Relaxed structures from a DFT study of H at the asymmetric 104° grain boundary (2 -3 5)/(-1 0 -1) in MnP-type NiSi

They can include metastable forms and reference structures, such as a clean host or a free molecule. Learned potentials proposed many of the starting structures, and made any amorphous part.

The guest in the perfect crystal (1 H, 72 Ni and 72 Si atoms), relaxed in r2SCAN:
145
Lattice="12.5625 0 0 3.4663 12.0748 0 0.1865 -5.8063 11.2966" pbc="T T T"
Si 12.652 1.277 0.368
Si 2.761 3.289 0.366
Si 5.435 5.304 0.368
Si 8.109 7.317 0.365
Si 10.778 9.328 0.371
Si 13.446 11.342 0.36
Si 5.446 -0.275 0.998
Si 8.119 1.74 0.999
Si 10.792 3.752 0.994
Si 13.466 5.762 0.999
Si 3.574 7.775 0.99
Si 6.244 9.786 0.997
Ni 10.404 1.485 1.148
Ni 1.419 -0.492 1.21
Ni 7.733 -0.527 1.151
Ni 4.089 1.524 1.209
Ni 6.764 3.539 1.209
Ni 13.076 3.494 1.15
Ni 3.187 5.506 1.151
Ni 9.438 5.553 1.208
Ni 5.861 7.52 1.15
Ni 12.113 7.564 1.211
Ni 8.53 9.534 1.151
Ni 14.779 9.575 1.205
Ni 3.72 -0.765 2.574
Ni 9.961 -0.704 2.62
Ni 6.386 1.253 2.571
Ni 12.637 1.289 2.633
Ni 2.745 3.294 2.628
Ni 9.065 3.271 2.57
Ni 5.427 5.314 2.632
Ni 11.739 5.276 2.573
Ni 8.108 7.334 2.628
Ni 14.412 7.288 2.583
Ni 4.516 9.298 2.583
Ni 10.773 9.347 2.634
Si 12.249 -0.976 2.78
Si 2.361 1.031 2.785
Si 5.032 3.049 2.784
Si 7.712 5.068 2.784
Si 10.389 7.078 2.785
Si 13.056 9.096 2.78
Si 7.712 -0.505 3.413
Si 10.389 1.513 3.411
Si 13.062 3.507 3.413
Si 3.176 5.483 3.413
Si 5.886 7.525 3.412
Si 8.524 9.551 3.414
Si 2.562 -2.001 4.137
Si 5.226 0.015 4.134
Si 7.889 2.045 4.128
Si 10.574 4.044 4.133
Si 13.246 6.048 4.136
Si 3.434 7.959 4.063
Si 10.534 -1.466 4.734
Si 13.259 0.483 4.764
Si 3.366 2.48 4.763
Si 6.05 4.487 4.762
Si 8.719 6.513 4.763
Si 11.376 8.527 4.765
Ni 0.306 -1.783 4.925
Ni 2.979 0.214 4.918
Ni 5.648 2.228 4.917
Ni 8.331 4.249 4.917
Ni 11.003 6.259 4.918
Ni 13.661 8.278 4.925
Ni 6.56 -1.747 4.978
Ni 9.207 0.297 4.978
Ni 11.9 2.276 4.976
Ni 14.57 4.277 4.977
Ni 4.697 6.283 4.978
Ni 7.366 8.314 4.978
H 15.148 9.087 5.328
Ni 8.861 -2.023 6.341
Ni 11.532 -0.011 6.341
Ni 1.641 2 6.341
Ni 4.317 4.006 6.338
Ni 6.99 6.02 6.338
Ni 9.655 8.038 6.342
Ni 2.545 -1.986 6.4
Ni 5.218 0.029 6.399
Ni 7.889 2.046 6.398
Ni 10.564 4.057 6.397
Ni 13.238 6.071 6.399
Ni 15.92 8.059 6.387
Si 4.833 -2.236 6.556
Si 7.5 -0.222 6.557
Si 10.175 1.794 6.557
Si 12.847 3.801 6.554
Si 2.957 5.795 6.553
Si 5.645 7.82 6.555
Si 12.881 -1.756 7.21
Si 2.974 0.236 7.18
Si 5.645 2.243 7.182
Si 8.319 4.258 7.182
Si 10.984 6.271 7.18
Si 13.632 8.274 7.211
Si 7.692 -3.26 7.904
Si 10.375 -1.254 7.898
Si 13.043 0.77 7.905
Si 3.153 2.773 7.899
Si 5.824 4.785 7.899
Si 8.494 6.798 7.902
Si 3.167 -2.804 8.534
Si 5.839 -0.791 8.531
Si 8.51 1.223 8.53
Si 11.181 3.235 8.528
Si 13.851 5.247 8.532
Si 3.965 7.254 8.537
Ni 5.45 -3.058 8.685
Ni 11.704 -3.019 8.731
Ni 1.823 -0.995 8.75
Ni 8.126 -1.044 8.683
Ni 4.482 1.008 8.742
Ni 10.795 0.966 8.683
Ni 7.155 3.021 8.741
Ni 13.467 2.981 8.682
Ni 3.575 4.99 8.681
Ni 9.825 5.035 8.742
Ni 6.248 7.002 8.684
Ni 12.483 7.038 8.75
Ni 1.438 -3.291 10.105
Ni 4.113 -1.278 10.107
Ni 6.784 0.734 10.105
Ni 9.457 2.749 10.106
Ni 12.121 4.758 10.106
Ni 14.795 6.774 10.103
Ni 7.687 -3.247 10.166
Ni 10.362 -1.234 10.162
Ni 13.034 0.778 10.167
Ni 3.143 2.791 10.162
Ni 5.812 4.801 10.163
Ni 8.48 6.814 10.165
Si 9.973 -3.501 10.315
Si 12.646 -1.49 10.316
Si 2.758 0.525 10.322
Si 5.429 2.534 10.315
Si 8.098 4.546 10.316
Si 10.763 6.56 10.322
Si 2.767 -5.058 10.947
Si 5.441 -3.044 10.949
Si 8.115 -1.031 10.947
Si 10.788 0.983 10.947
Si 13.456 2.996 10.944
Si 3.564 5.007 10.944

The guest in the perfect crystal (1 H, 72 Ni and 72 Si atoms), relaxed in r2SCAN:
145
Lattice="12.5625 0 0 3.4663 12.0748 0 0.1865 -5.8063 11.2966" pbc="T T T"
Si 13.4 11.457 0.266
Si 12.664 1.28 0.368
Si 2.762 3.283 0.362
Si 5.433 5.298 0.361
Si 8.107 7.311 0.362
Si 10.774 9.318 0.373
Si 5.438 -0.28 0.991
Si 8.118 1.737 0.992
Si 10.795 3.753 0.992
Si 13.464 5.757 0.988
Si 3.583 7.756 0.986
Si 6.241 9.783 0.991
Ni 7.714 -0.53 1.143
Ni 10.41 1.487 1.149
Ni 13.08 3.493 1.149
Ni 3.184 5.498 1.145
Ni 5.862 7.516 1.145
Ni 8.525 9.527 1.149
Ni 1.418 -0.494 1.202
Ni 4.09 1.521 1.204
Ni 6.763 3.535 1.203
Ni 9.435 5.546 1.205
Ni 12.112 7.557 1.206
Ni 14.793 9.555 1.177
H 13.364 10.168 1.565
Ni 3.719 -0.769 2.569
Ni 9.964 -0.728 2.625
Ni 6.39 1.245 2.567
Ni 12.647 1.293 2.629
Ni 2.752 3.298 2.626
Ni 9.066 3.255 2.568
Ni 5.425 5.311 2.625
Ni 11.739 5.269 2.572
Ni 8.095 7.324 2.627
Ni 14.415 7.275 2.568
Ni 4.512 9.291 2.565
Ni 10.753 9.329 2.639
Si 12.274 -0.973 2.795
Si 2.367 1.032 2.781
Si 5.036 3.045 2.78
Si 7.709 5.056 2.78
Si 10.377 7.062 2.785
Si 13 8.988 2.886
Si 7.707 -0.521 3.412
Si 10.395 1.491 3.413
Si 13.068 3.504 3.412
Si 3.181 5.511 3.41
Si 5.849 7.527 3.408
Si 8.512 9.543 3.413
Si 2.556 -2.006 4.127
Si 5.225 0.011 4.13
Si 7.903 2.016 4.127
Si 10.573 4.032 4.128
Si 13.25 6.034 4.135
Si 3.358 8.053 4.13
Si 10.591 -1.551 4.765
Si 13.261 0.468 4.76
Si 3.372 2.478 4.758
Si 6.043 4.492 4.756
Si 8.71 6.502 4.758
Si 11.363 8.511 4.8
Ni 0.316 -1.802 4.914
Ni 2.982 0.211 4.912
Ni 5.657 2.225 4.91
Ni 8.327 4.234 4.91
Ni 10.996 6.245 4.916
Ni 13.672 8.249 4.94
Ni 6.553 -1.756 4.976
Ni 9.227 0.25 4.969
Ni 11.901 2.265 4.968
Ni 14.579 4.277 4.971
Ni 4.688 6.292 4.968
Ni 7.353 8.303 4.97
Ni 8.862 -2.03 6.345
Ni 11.53 -0.022 6.331
Ni 1.643 1.992 6.332
Ni 4.316 4.007 6.332
Ni 6.985 6.016 6.333
Ni 9.646 8.024 6.344
Ni 2.548 -1.989 6.392
Ni 5.218 0.022 6.393
Ni 7.89 2.035 6.393
Ni 10.56 4.045 6.39
Ni 13.234 6.06 6.396
Ni 15.906 8.073 6.391
Si 7.503 -0.231 6.549
Si 10.173 1.778 6.543
Si 12.846 3.793 6.538
Si 2.958 5.805 6.542
Si 5.631 7.818 6.543
Si 4.83 -2.245 6.55
Si 12.865 -1.783 7.173
Si 2.972 0.227 7.175
Si 5.645 2.24 7.174
Si 8.314 4.251 7.174
Si 10.985 6.26 7.18
Si 13.66 8.278 7.194
Si 7.696 -3.27 7.898
Si 10.374 -1.256 7.898
Si 13.041 0.753 7.887
Si 3.154 2.769 7.888
Si 5.824 4.78 7.893
Si 8.491 6.786 7.898
Si 3.166 -2.809 8.523
Si 5.838 -0.798 8.526
Si 8.51 1.217 8.524
Si 11.177 3.222 8.513
Si 13.853 5.239 8.521
Si 3.974 7.258 8.508
Ni 5.451 -3.066 8.679
Ni 11.71 -3.015 8.734
Ni 8.124 -1.051 8.678
Ni 1.809 -1.011 8.733
Ni 4.482 1.003 8.733
Ni 10.794 0.959 8.675
Ni 7.153 3.015 8.735
Ni 13.465 2.971 8.66
Ni 3.576 4.988 8.67
Ni 9.822 5.023 8.737
Ni 6.25 6.998 8.676
Ni 12.495 7.037 8.74
Ni 1.441 -3.297 10.097
Ni 4.11 -1.286 10.099
Ni 6.784 0.728 10.098
Ni 9.457 2.742 10.101
Ni 12.109 4.742 10.095
Ni 14.827 6.802 10.074
Ni 7.69 -3.254 10.159
Ni 10.364 -1.233 10.16
Ni 13.028 0.764 10.15
Ni 3.142 2.783 10.151
Ni 5.809 4.794 10.157
Ni 8.477 6.808 10.159
Si 9.976 -3.494 10.305
Si 12.648 -1.499 10.314
Si 2.753 0.514 10.307
Si 5.428 2.527 10.308
Si 8.094 4.539 10.312
Si 10.758 6.555 10.306
Si 2.768 -5.063 10.94
Si 5.441 -3.05 10.942
Si 8.113 -1.035 10.941
Si 10.786 0.979 10.942
Si 13.453 2.965 10.906
Si 3.559 5.012 10.93

The boundary with its guests taken out again (160 Ni and 160 Si atoms), relaxed in r2SCAN:
320
Lattice="8.2657 0 -0.0051 -1.4951 15.2944 0.0158 -1.4147 7.3203 30.5951" pbc="T T T"
Si 2.78 13.959 0.042
Si 3.812 9.483 0.305
Ni 6.948 11.551 0.347
Ni 2.873 11.593 0.385
Si -0.268 15.288 0.495
Ni 0.707 13.199 0.63
Ni 4.885 13.265 0.666
Si 1.874 3.711 0.834
Si 0.901 8.211 0.808
Ni 0.944 5.827 0.909
Ni 5.035 5.781 0.866
Si 0.812 10.833 0.898
Ni 7.114 7.425 1.257
Ni 3.018 7.479 1.275
Si 7.326 2.398 1.368
Si 7.144 5.04 1.389
Si 6.222 9.551 1.379
Ni 1.781 15.255 1.699
Ni 5.968 15.331 1.753
Ni 5.273 1.637 1.902
Ni 1.182 1.704 1.94
Si 4.29 3.737 1.875
Si -1.321 13.24 1.864
Si 5.102 7.445 2.447
Si 4.112 11.941 2.4
Si 3.9 14.583 2.368
Ni 0.015 9.505 2.597
Ni 4.202 9.56 2.598
Si 2.152 6.175 2.945
Ni 2.055 11.166 2.926
Ni 6.227 11.211 2.934
Si 1.119 13.279 2.913
Si 3.222 1.682 3.086
Ni 6.338 3.705 3.07
Ni 2.246 3.791 3.088
Si 2.161 8.817 3.127
Ni 0.096 5.375 3.406
Ni 4.287 5.438 3.374
Si -0.765 7.515 3.567
Si 0.195 2.991 3.662
Si -1.007 15.645 3.718
Si 0.026 11.189 4.131
Ni 3.157 13.248 4.145
Ni -0.911 13.295 4.124
Si 5.695 1.676 4.163
Ni 5.17 14.888 4.334
Ni 1.071 14.94 4.442
Si 6.302 5.371 4.57
Ni 1.304 7.492 4.731
Ni 5.495 7.543 4.712
Si 5.425 9.925 4.68
Si 5.287 12.536 4.683
Si 3.469 4.103 5.076
Si 3.412 6.746 5.141
Ni -0.742 9.163 5.197
Ni 3.618 1.763 5.256
Ni 3.388 9.11 5.27
Si 2.405 11.251 5.258
Ni 7.758 1.633 5.37
Ni 5.565 3.332 5.685
Ni 1.388 3.357 5.659
Si 0.358 5.418 5.696
Si 3.152 14.966 5.675
Si 0.181 16.359 6.073
Si 0.36 13.601 6.216
Ni 4.46 11.206 6.396
Ni 0.336 11.261 6.396
Si 1.38 9.179 6.461
Ni 6.546 12.828 6.605
Si 5.656 14.996 6.588
Ni 2.452 5.386 6.718
Ni 6.544 5.429 6.801
Ni 2.484 12.969 6.849
Si 7.574 3.303 6.871
Si 6.798 7.773 6.863
Ni 4.652 7.108 7.03
Ni 0.717 7.122 7.126
Si 6.542 10.413 7.068
Si 4.515 1.882 7.234
Si 4.466 4.498 7.421
Si 4.086 9.319 7.784
Ni 3.78 15.111 7.895
Si 4.685 12.845 7.999
Si 1.831 3.632 8.1
Si -0.975 16.165 8.066
Si 2.909 6.852 8.338
Si 1.178 10.981 8.472
Ni 6.161 14.314 8.723
Ni 6.133 8.807 8.833
Ni -0.868 11.74 8.806
Si 7.227 4.923 8.906
Ni 2.062 8.914 8.859
Ni 3.316 11.358 8.859
Si 2.141 13.946 8.908
Ni -0.261 2.788 9.031
Si -0.024 7.914 9.04
Ni 3.803 2.904 9.068
Ni 1.063 5.711 9.129
Ni 5.148 5.796 9.124
Si 4.498 17.007 9.124
Ni 2.908 15.79 10.228
Ni 0.171 9.783 10.336
Ni 1.323 12.471 10.293
Ni 5.441 12.574 10.284
Si -0.641 13.589 10.328
Ni -1.19 15.91 10.343
Ni 5.903 3.659 10.426
Ni 4.229 9.571 10.363
Si 0.901 16.773 10.448
Ni 1.717 3.668 10.457
Ni 7.185 6.604 10.509
Ni 3.017 6.731 10.549
Si 6.312 10.514 10.467
Si 3.825 4.594 10.641
Si 5.145 7.532 10.644
Si 4.967 14.862 10.786
Si 3.448 11.729 11.089
Si 2.17 8.817 11.175
Si 0.961 5.766 11.326
Si -1.871 17.988 11.29
Si 2.397 14.064 11.682
Si 3.863 17.198 11.815
Si 6.796 4.978 12.035
Si -0.158 8.083 11.973
Si 1.103 11.027 12.004
Si 6.47 12.305 12.379
Si -0.335 15.379 12.398
Si 2.606 3.151 12.534
Si 5.193 9.272 12.526
Si 3.952 6.261 12.644
Ni 0.331 13.206 12.559
Ni 4.43 13.285 12.56
Ni 1.807 16.238 12.58
Ni 5.831 16.215 12.64
Ni 4.708 4.073 12.739
Ni -0.969 10.156 12.684
Ni 0.554 4.096 12.833
Ni 1.874 7.206 12.834
Ni 6.067 7.156 12.79
Ni 3.144 10.156 12.772
Ni -1.65 14.075 13.978
Ni 2.44 14.116 14.005
Ni -0.247 17.155 14.028
Ni 5.312 11.045 14.093
Ni 3.828 17.184 14.086
Ni 2.649 4.988 14.152
Ni 6.723 4.996 14.25
Ni 4.015 8.044 14.199
Ni 1.124 11.061 14.219
Si 3.254 11.98 14.229
Si 4.557 15.004 14.199
Si 5.947 18.068 14.234
Ni -0.175 8.063 14.254
Si 0.587 5.895 14.39
Si 1.955 8.93 14.444
Si 0.377 13.207 14.827
Si 1.76 16.258 14.846
Si 4.658 4.063 14.989
Si 6.037 7.148 15.049
Si -0.936 10.174 14.967
Si -0.7 15.497 15.538
Si 6.273 12.47 15.62
Si 0.679 18.582 15.598
Si 3.576 6.387 15.741
Si 4.96 9.437 15.76
Si 3.382 13.714 16.143
Si 4.749 16.749 16.197
Ni 5.512 14.581 16.333
Ni -1.386 17.649 16.337
Si -0.61 4.577 16.353
Si 0.78 7.641 16.388
Si 2.083 10.665 16.358
Ni 4.213 11.583 16.368
Ni 1.322 14.601 16.388
Ni 2.687 17.656 16.435
Ni 1.509 5.46 16.501
Ni 0.025 11.6 16.494
Ni 5.584 5.489 16.559
Ni 2.897 8.528 16.582
Ni 6.987 8.57 16.609
Ni 2.193 12.489 17.815
Ni 3.463 15.439 17.753
Ni -0.73 15.488 17.797
Ni 4.782 18.549 17.754
Ni 0.629 18.572 17.848
Ni -0.494 6.429 17.947
Ni 6.306 12.489 17.903
Si 1.385 16.383 17.943
Ni 3.53 6.406 18.007
Ni 0.907 9.36 18.027
Ni 5.006 9.438 18.028
Si 0.143 13.373 18.061
Si 2.731 19.494 18.053
Si 5.672 7.266 18.189
Si -1.133 10.339 18.208
Si 4.234 11.618 18.583
Si 5.494 14.562 18.614
Si -1.459 17.667 18.552
Si 1.474 5.446 18.772
Si 2.94 8.581 18.905
Si 7.208 4.656 19.297
Si 4.376 16.879 19.261
Si 3.167 13.828 19.412
Si 1.889 10.916 19.498
Si 0.369 7.783 19.801
Si 0.192 15.112 19.943
Si 1.512 18.051 19.946
Ni 2.32 15.914 20.038
Si 4.435 5.872 20.139
Si -0.975 12.131 20.12
Ni -1.848 16.041 20.078
Ni 3.62 18.976 20.13
Ni 6.527 6.734 20.244
Ni 1.108 13.074 20.224
Ni -0.567 18.985 20.161
Si 5.978 9.055 20.259
Ni -0.104 10.07 20.303
Ni 4.014 10.173 20.294
Ni 5.166 12.861 20.251
Ni 2.428 6.855 20.359
Si 0.839 5.637 21.463
Si 5.361 14.73 21.547
Ni 0.189 16.849 21.463
Ni 4.273 16.934 21.458
Ni 1.534 19.741 21.519
Ni 5.598 19.856 21.556
Si 3.196 8.698 21.679
Ni 2.021 11.287 21.728
Ni 3.275 13.73 21.728
Si -1.89 17.722 21.681
Ni 6.205 10.905 21.781
Ni -0.796 13.837 21.754
Ni -0.824 8.331 21.864
Si 4.159 11.664 22.115
Si 2.428 15.793 22.249
Si 6.312 6.48 22.521
Si 3.506 19.013 22.487
Si 0.652 9.8 22.588
Ni 1.557 7.534 22.692
Si 1.251 13.325 22.803
Si 0.871 18.147 23.166
Si 0.822 20.762 23.353
Si -1.205 12.232 23.519
Ni 4.62 15.523 23.461
Ni 0.685 15.537 23.557
Ni 2.853 9.676 23.738
Si -1.461 14.872 23.724
Si -2.237 19.342 23.716
Ni -1.207 17.215 23.786
Ni 2.885 17.258 23.87
Si -0.319 7.648 23.999
Ni -1.209 9.817 23.982
Si 3.956 13.465 24.126
Ni 0.877 11.439 24.191
Ni 5.001 11.383 24.191
Si 4.977 9.044 24.371
Si 5.155 6.285 24.515
Si 2.185 7.679 24.912
Si 4.979 17.227 24.891
Ni -0.228 19.313 24.902
Ni 3.949 19.288 24.928
Ni -2.421 21.011 25.217
Si 2.932 11.394 25.329
Ni 1.949 13.535 25.317
Ni 1.719 20.881 25.331
Ni 6.079 13.481 25.39
Si 1.925 15.898 25.446
Si 1.868 18.541 25.511
Si 0.05 10.108 25.904
Si -0.088 12.719 25.907
Ni -0.159 15.102 25.875
Ni 4.033 15.153 25.856
Si -0.965 17.273 26.017
Ni 4.265 7.704 26.145
Ni 0.166 7.756 26.253
Ni 2.18 9.396 26.442
Si -0.358 20.968 26.424
Ni 6.247 9.349 26.463
Si 5.311 11.455 26.456
Si 6.344 6.999 26.869
Si 5.141 19.654 26.925
Si 6.102 15.13 27.02
Ni 1.05 17.206 27.213
Ni 5.241 17.269 27.181
Si 3.176 13.827 27.46
Ni -1.001 18.939 27.517
Ni 3.091 18.854 27.499
Si 2.114 20.963 27.501
Si 3.185 16.47 27.642
Si 4.218 9.365 27.674
Ni -0.89 11.433 27.653
Ni 3.282 11.479 27.661
Ni 1.135 13.085 27.989
Ni 5.322 13.14 27.99
Si 0.235 15.2 28.14
Si 1.437 8.061 28.219
Si 1.224 10.703 28.187
Ni 4.155 20.941 28.647
Si 6.658 9.405 28.723
Si 1.047 18.907 28.712
Ni 0.064 21.008 28.685
Ni -0.631 7.314 28.834
Ni 3.556 7.39 28.888
Si -0.885 13.094 29.208
Si -1.807 17.604 29.198
Si -1.989 20.247 29.219
Ni -1.777 15.219 29.33
Ni 2.318 15.166 29.312
Si 4.525 11.812 29.689
Ni 4.393 16.818 29.678
Ni 0.301 16.864 29.721
Si 4.436 14.433 29.779
Si 3.462 18.934 29.753
Ni 0.452 9.38 29.921
Ni 4.63 9.446 29.957
Si 5.605 7.357 30.092
Ni -1.611 11.094 30.24
Ni 2.464 11.051 30.202
Si 1.525 13.161 30.282
Si 2.557 8.686 30.546
